Relaxed point defects in CaZr2O5 (Cmcm)

Each is one defect in a periodic cell, named by the atoms that it adds and removes. Nearby atoms may have rearranged, and its site needn't be the most stable one. Unless it was free, the lattice is the bulk crystal's, which may come from another functional.

Ca in place of one Zr atom (Ca21O100Zr39, charge -2), relaxed in r2SCAN:
160
Lattice="5.9737 -5.3901 11.0036 5.9737 -5.3901 -11.0036 13.9387 5.3901 0" pbc="T T T"
O 13.942 -2.092 -10.364
Zr 15.931 -1.436 -10.284
O 5.968 -4.894 -9.851
Ca 9.976 -3.32 -8.254
Ca 13.957 -3.327 -8.257
O 11.98 -2.152 -8.272
O 15.932 -2.146 -8.266
O 5.974 -4.998 -6.822
O 9.993 -4.894 -6.677
O 13.934 -4.894 -6.668
O 15.895 0.495 -6.678
Zr 9.937 -6.822 -6.211
O 10.016 -2.057 -6.219
O 13.962 -2.094 -6.169
O 17.903 -2.142 -6.171
O 21.921 -2.138 -6.171
Zr 7.967 -1.454 -6.204
Zr 11.971 -1.428 -6.231
Zr 15.952 -1.431 -6.212
Zr 19.912 -1.412 -6.201
O 3.844 -3.171 -4.861
O 8.108 -3.171 -4.863
Ca 5.975 -3.955 -4.763
Zr 17.923 -3.968 -4.791
Zr 9.962 -3.926 -4.801
Zr 13.943 -3.943 -4.784
O 19.912 -3.467 -4.831
O 11.969 -3.271 -4.843
O 15.92 -3.3 -4.83
Zr 15.928 1.464 -4.801
O 19.911 -0.707 -4.379
O 9.923 -5.874 -4.341
O 13.932 -5.877 -4.333
O 7.964 -0.47 -4.319
O 11.975 -0.484 -4.338
O 15.966 -0.486 -4.342
Ca 9.946 -7.443 -2.753
Ca 3.984 -2.074 -2.759
Ca 7.968 -2.077 -2.76
Ca 11.954 -2.06 -2.751
Ca 15.938 -2.057 -2.758
O 11.945 -8.613 -2.748
Ca 13.936 -7.45 -2.747
O 17.907 -3.258 -2.745
O 21.915 -3.254 -2.744
O 9.986 -3.249 -2.728
O 13.941 -3.234 -2.744
Ca 19.91 -2.087 -2.747
O 15.903 2.141 -2.731
O 11.942 2.15 -2.747
Ca 13.932 3.331 -2.748
O 5.977 -3.108 -2.563
O 9.95 -5.887 -1.16
O 13.945 -5.884 -1.165
O 17.933 -5.89 -1.173
O 21.902 -5.884 -1.17
O 3.959 -0.493 -1.167
O 7.998 -0.498 -1.164
O 11.96 -0.497 -1.165
O 15.924 -0.497 -1.167
O 19.905 -0.488 -1.158
Zr 11.943 -9.35 -0.717
O 13.937 -8.693 -0.65
Zr 9.963 -3.958 -0.718
Zr 13.942 -3.958 -0.718
Zr 17.921 -3.957 -0.726
Zr 21.903 -3.952 -0.722
Zr 5.974 -3.925 -0.727
O 15.927 -3.309 -0.654
Zr 7.967 1.431 -0.726
Zr 11.947 1.437 -0.718
Zr 15.924 1.441 -0.722
O 9.954 2.079 -0.659
O 9.954 -8.694 -0.648
O 3.959 -3.311 -0.607
O 7.993 -3.31 -0.603
O 11.958 -3.3 -0.644
O 19.908 -3.327 -0.644
O 13.927 2.086 -0.646
O 15.938 -7.477 0.645
O 17.915 -2.091 0.643
O 21.898 -2.085 0.646
O 11.933 3.302 0.635
O 15.926 3.312 0.643
O 11.95 -7.473 0.654
Zr 9.959 -6.835 0.736
Zr 13.938 -6.837 0.735
Zr 17.926 -6.834 0.712
O 5.976 -2.074 0.662
O 9.967 -2.082 0.667
O 13.941 -2.092 0.659
Zr 3.975 -1.441 0.72
Zr 7.969 -1.443 0.717
Zr 11.95 -1.444 0.723
Zr 15.929 -1.439 0.716
Zr 19.908 -1.421 0.716
Zr 13.933 3.943 0.745
O 5.975 -4.91 1.206
O 9.99 -4.904 1.176
O 13.941 -4.902 1.169
O 17.907 -4.905 1.164
O 21.903 -4.897 1.166
O 3.987 0.496 1.164
O 7.961 0.493 1.166
O 11.93 0.487 1.165
O 15.911 0.484 1.168
O 9.935 -7.552 2.74
O 13.963 -7.55 2.737
Ca 17.916 -3.328 2.74
Ca 21.885 -3.318 2.749
O 11.948 -2.17 2.749
O 15.927 -2.163 2.744
O 19.887 -2.156 2.741
O 3.98 -2.145 2.744
Ca 11.947 2.058 2.75
Ca 15.928 2.058 2.748
O 13.934 3.149 2.674
Ca 11.948 -8.723 2.776
Ca 5.966 -3.316 2.751
Ca 9.949 -3.335 2.755
Ca 13.941 -3.336 2.754
O 7.964 -2.149 2.753
O 5.956 -4.878 4.339
O 9.899 -4.884 4.348
O 13.987 -4.884 4.347
O 17.941 -4.885 4.332
O 11.907 0.473 4.325
O 15.964 0.476 4.327
O 11.95 -7.344 4.751
Zr 9.957 -6.844 4.799
O 5.967 -2.078 4.846
O 9.945 -2.081 4.837
O 13.935 -2.076 4.842
O 17.91 -2.097 4.831
O 21.851 -2.058 4.788
Zr 7.955 -1.434 4.785
Zr 11.936 -1.447 4.782
Zr 15.93 -1.444 4.781
Zr 19.899 -1.425 4.769
Zr 9.946 -3.953 6.213
Zr 13.939 -3.955 6.212
Zr 5.966 -3.944 6.227
Zr 17.925 -3.945 6.216
O 3.992 -3.294 6.173
O 7.956 -3.286 6.165
O 11.942 -3.307 6.151
O 15.932 -3.302 6.163
O 19.895 -3.27 6.161
Zr 15.929 1.425 6.214
O 9.956 -5.859 6.684
O 11.913 -0.514 6.663
O 15.965 -0.511 6.663
O 19.9 -0.484 6.669
O 9.95 -3.226 8.259
O 13.936 -3.228 8.258
Ca 11.942 -2.073 8.25
Ca 15.928 -2.067 8.254
O 19.904 -0.489 9.827
Zr 9.951 -3.957 10.28
O 11.948 -3.315 10.346
